Relaxed structures from a DFT study of a single Co adatom on 4H-SiC(0001), with one H on each top Si atom

They can include metastable forms and reference structures, such as a clean host or a free molecule. Learned potentials proposed many of the starting structures, and made any amorphous part.

A clean slab (C48H24Si48), relaxed in r2SCAN+rVV10 with the first 36 atoms held:
120
Lattice="10.6518 0 0 -5.3259 9.2248 0 0 0 26.3" pbc="T T F"
H 0 0 2
H 5.326 0 2
H 2.663 1.537 2
H 7.989 1.537 2
H 0 3.075 2
H 5.326 3.075 2
H -2.663 4.612 2
H 2.663 4.612 2
H 0 6.15 2
H 5.326 6.15 2
H -2.663 7.687 2
H 2.663 7.687 2
C 0 0 3.098
C 5.326 0 3.098
C 2.663 1.537 3.098
C 7.989 1.537 3.098
C 0 3.075 3.098
C 5.326 3.075 3.098
C -2.663 4.612 3.098
C 2.663 4.612 3.098
C 0 6.15 3.098
C 5.326 6.15 3.098
C -2.663 7.687 3.098
C 2.663 7.687 3.098
Si 3.551 0 3.729
Si 8.877 0 3.729
Si 0.888 1.537 3.729
Si 6.214 1.537 3.729
Si -1.775 3.075 3.729
Si 3.551 3.075 3.729
Si 0.888 4.612 3.729
Si 6.214 4.612 3.729
Si -1.775 6.15 3.729
Si 3.551 6.15 3.729
Si -4.438 7.687 3.729
Si 0.888 7.687 3.729
C 3.551 0 5.617
C 8.877 0 5.617
C 0.888 1.537 5.617
C 6.214 1.537 5.617
C -1.775 3.075 5.617
C 3.551 3.075 5.617
C 0.888 4.612 5.617
C 6.214 4.612 5.617
C -1.775 6.15 5.617
C 3.551 6.15 5.617
C -4.438 7.687 5.617
C 0.888 7.687 5.617
Si 0 0 6.246
Si 5.326 0 6.246
Si 2.663 1.537 6.246
Si 7.989 1.537 6.246
Si 0 3.075 6.246
Si 5.326 3.075 6.246
Si -2.663 4.612 6.246
Si 2.663 4.612 6.246
Si 0 6.15 6.246
Si 5.326 6.15 6.246
Si -2.663 7.687 6.246
Si 2.663 7.687 6.246
C 0 0 8.129
C 5.326 0 8.129
C 2.663 1.537 8.129
C 7.989 1.537 8.129
C 0 3.075 8.129
C 5.326 3.075 8.129
C -2.663 4.612 8.129
C 2.663 4.612 8.129
C 0 6.15 8.129
C 5.326 6.15 8.129
C -2.663 7.687 8.129
C 2.663 7.687 8.129
Si 1.775 0 8.764
Si 7.101 0 8.764
Si -0.888 1.537 8.764
Si 4.438 1.537 8.764
Si 1.775 3.075 8.764
Si 7.101 3.075 8.764
Si -0.888 4.612 8.764
Si 4.438 4.612 8.764
Si -3.551 6.15 8.764
Si 1.775 6.15 8.764
Si -0.888 7.687 8.764
Si 4.438 7.687 8.764
C 1.775 0 10.656
C 7.101 0 10.656
C -0.888 1.537 10.656
C 4.438 1.537 10.656
C 1.775 3.075 10.656
C 7.101 3.075 10.656
C -0.888 4.612 10.656
C 4.438 4.612 10.656
C -3.551 6.15 10.656
C 1.775 6.15 10.656
C -0.888 7.687 10.656
C 4.438 7.687 10.656
Si 0 0 11.272
Si 5.326 0 11.272
Si 2.663 1.537 11.272
Si 7.989 1.537 11.272
Si 0 3.075 11.272
Si 5.326 3.075 11.272
Si -2.663 4.612 11.272
Si 2.663 4.612 11.272
Si 0 6.15 11.272
Si 5.326 6.15 11.272
Si -2.663 7.687 11.272
Si 2.663 7.687 11.272
H 0 0 12.763
H 5.326 0 12.763
H 2.663 1.537 12.763
H 7.989 1.537 12.763
H 0 3.075 12.763
H 5.326 3.075 12.763
H -2.663 4.612 12.763
H 2.663 4.612 12.763
H 0 6.15 12.763
H 5.326 6.15 12.763
H -2.663 7.687 12.763
H 2.663 7.687 12.763

A clean slab (C48H24Si48), relaxed in rev-vdW-DF2 with the first 36 atoms held:
120
Lattice="10.6518 0 0 -5.3259 9.2248 0 0 0 26.3" pbc="T T F"
H 0 0 2
H 5.326 0 2
H 2.663 1.537 2
H 7.989 1.537 2
H 0 3.075 2
H 5.326 3.075 2
H -2.663 4.612 2
H 2.663 4.612 2
H 0 6.15 2
H 5.326 6.15 2
H -2.663 7.687 2
H 2.663 7.687 2
C 0 0 3.098
C 5.326 0 3.098
C 2.663 1.537 3.098
C 7.989 1.537 3.098
C 0 3.075 3.098
C 5.326 3.075 3.098
C -2.663 4.612 3.098
C 2.663 4.612 3.098
C 0 6.15 3.098
C 5.326 6.15 3.098
C -2.663 7.687 3.098
C 2.663 7.687 3.098
Si 3.551 0 3.729
Si 8.877 0 3.729
Si 0.888 1.537 3.729
Si 6.214 1.537 3.729
Si -1.775 3.075 3.729
Si 3.551 3.075 3.729
Si 0.888 4.612 3.729
Si 6.214 4.612 3.729
Si -1.775 6.15 3.729
Si 3.551 6.15 3.729
Si -4.438 7.687 3.729
Si 0.888 7.687 3.729
C 3.551 0 5.624
C 8.877 0 5.624
C 0.888 1.537 5.624
C 6.214 1.537 5.624
C -1.775 3.075 5.624
C 3.551 3.075 5.624
C 0.888 4.612 5.624
C 6.214 4.612 5.624
C -1.775 6.15 5.624
C 3.551 6.15 5.624
C -4.438 7.687 5.624
C 0.888 7.687 5.624
Si 0 0 6.259
Si 5.326 0 6.259
Si 2.663 1.537 6.259
Si 7.989 1.537 6.259
Si 0 3.075 6.259
Si 5.326 3.075 6.259
Si -2.663 4.612 6.259
Si 2.663 4.612 6.259
Si 0 6.15 6.259
Si 5.326 6.15 6.259
Si -2.663 7.687 6.259
Si 2.663 7.687 6.259
C 0 0 8.149
C 5.326 0 8.149
C 2.663 1.537 8.149
C 7.989 1.537 8.149
C 0 3.075 8.149
C 5.326 3.075 8.149
C -2.663 4.612 8.149
C 2.663 4.612 8.149
C 0 6.15 8.149
C 5.326 6.15 8.149
C -2.663 7.687 8.149
C 2.663 7.687 8.149
Si 1.775 0 8.789
Si 7.101 0 8.789
Si -0.888 1.537 8.789
Si 4.438 1.537 8.789
Si 1.775 3.075 8.789
Si 7.101 3.075 8.789
Si -0.888 4.612 8.789
Si 4.438 4.612 8.789
Si -3.551 6.15 8.789
Si 1.775 6.15 8.789
Si -0.888 7.687 8.789
Si 4.438 7.687 8.789
C 1.775 0 10.688
C 7.101 0 10.688
C -0.888 1.537 10.688
C 4.438 1.537 10.688
C 1.775 3.075 10.688
C 7.101 3.075 10.688
C -0.888 4.612 10.688
C 4.438 4.612 10.688
C -3.551 6.15 10.688
C 1.775 6.15 10.688
C -0.888 7.687 10.688
C 4.438 7.687 10.688
Si 0 0 11.312
Si 5.326 0 11.312
Si 2.663 1.537 11.312
Si 7.989 1.537 11.312
Si 0 3.075 11.312
Si 5.326 3.075 11.312
Si -2.663 4.612 11.312
Si 2.663 4.612 11.312
Si 0 6.15 11.312
Si 5.326 6.15 11.312
Si -2.663 7.687 11.312
Si 2.663 7.687 11.312
H 0 0 12.812
H 5.326 0 12.812
H 2.663 1.537 12.812
H 7.989 1.537 12.812
H 0 3.075 12.812
H 5.326 3.075 12.812
H -2.663 4.612 12.812
H 2.663 4.612 12.812
H 0 6.15 12.812
H 5.326 6.15 12.812
H -2.663 7.687 12.812
H 2.663 7.687 12.812

A clean slab (C48H24Si48), relaxed in PBEsol with the first 36 atoms held:
120
Lattice="10.6518 0 0 -5.3259 9.2248 0 0 0 26.3" pbc="T T F"
H 0 0 2
H 5.326 0 2
H 2.663 1.537 2
H 7.989 1.537 2
H 0 3.075 2
H 5.326 3.075 2
H -2.663 4.612 2
H 2.663 4.612 2
H 0 6.15 2
H 5.326 6.15 2
H -2.663 7.687 2
H 2.663 7.687 2
C 0 0 3.098
C 5.326 0 3.098
C 2.663 1.537 3.098
C 7.989 1.537 3.098
C 0 3.075 3.098
C 5.326 3.075 3.098
C -2.663 4.612 3.098
C 2.663 4.612 3.098
C 0 6.15 3.098
C 5.326 6.15 3.098
C -2.663 7.687 3.098
C 2.663 7.687 3.098
Si 3.551 0 3.729
Si 8.877 0 3.729
Si 0.888 1.537 3.729
Si 6.214 1.537 3.729
Si -1.775 3.075 3.729
Si 3.551 3.075 3.729
Si 0.888 4.612 3.729
Si 6.214 4.612 3.729
Si -1.775 6.15 3.729
Si 3.551 6.15 3.729
Si -4.438 7.687 3.729
Si 0.888 7.687 3.729
C 3.551 0 5.617
C 8.877 0 5.617
C 0.888 1.537 5.617
C 6.214 1.537 5.617
C -1.775 3.075 5.617
C 3.551 3.075 5.617
C 0.888 4.612 5.617
C 6.214 4.612 5.617
C -1.775 6.15 5.617
C 3.551 6.15 5.617
C -4.438 7.687 5.617
C 0.888 7.687 5.617
Si 0 0 6.247
Si 5.326 0 6.247
Si 2.663 1.537 6.247
Si 7.989 1.537 6.247
Si 0 3.075 6.247
Si 5.326 3.075 6.247
Si -2.663 4.612 6.247
Si 2.663 4.612 6.247
Si 0 6.15 6.247
Si 5.326 6.15 6.247
Si -2.663 7.687 6.247
Si 2.663 7.687 6.247
C 0 0 8.132
C 5.326 0 8.132
C 2.663 1.537 8.132
C 7.989 1.537 8.132
C 0 3.075 8.132
C 5.326 3.075 8.132
C -2.663 4.612 8.132
C 2.663 4.612 8.132
C 0 6.15 8.132
C 5.326 6.15 8.132
C -2.663 7.687 8.132
C 2.663 7.687 8.132
Si 1.775 0 8.767
Si 7.101 0 8.767
Si -0.888 1.537 8.767
Si 4.438 1.537 8.767
Si 1.775 3.075 8.767
Si 7.101 3.075 8.767
Si -0.888 4.612 8.767
Si 4.438 4.612 8.767
Si -3.551 6.15 8.767
Si 1.775 6.15 8.767
Si -0.888 7.687 8.767
Si 4.438 7.687 8.767
C 1.775 0 10.66
C 7.101 0 10.66
C -0.888 1.537 10.66
C 4.438 1.537 10.66
C 1.775 3.075 10.66
C 7.101 3.075 10.66
C -0.888 4.612 10.66
C 4.438 4.612 10.66
C -3.551 6.15 10.66
C 1.775 6.15 10.66
C -0.888 7.687 10.66
C 4.438 7.687 10.66
Si 0 0 11.277
Si 5.326 0 11.277
Si 2.663 1.537 11.277
Si 7.989 1.537 11.277
Si 0 3.075 11.277
Si 5.326 3.075 11.277
Si -2.663 4.612 11.277
Si 2.663 4.612 11.277
Si 0 6.15 11.277
Si 5.326 6.15 11.277
Si -2.663 7.687 11.277
Si 2.663 7.687 11.277
H 0 0 12.78
H 5.326 0 12.78
H 2.663 1.537 12.78
H 7.989 1.537 12.78
H 0 3.075 12.78
H 5.326 3.075 12.78
H -2.663 4.612 12.78
H 2.663 4.612 12.78
H 0 6.15 12.78
H 5.326 6.15 12.78
H -2.663 7.687 12.78
H 2.663 7.687 12.78
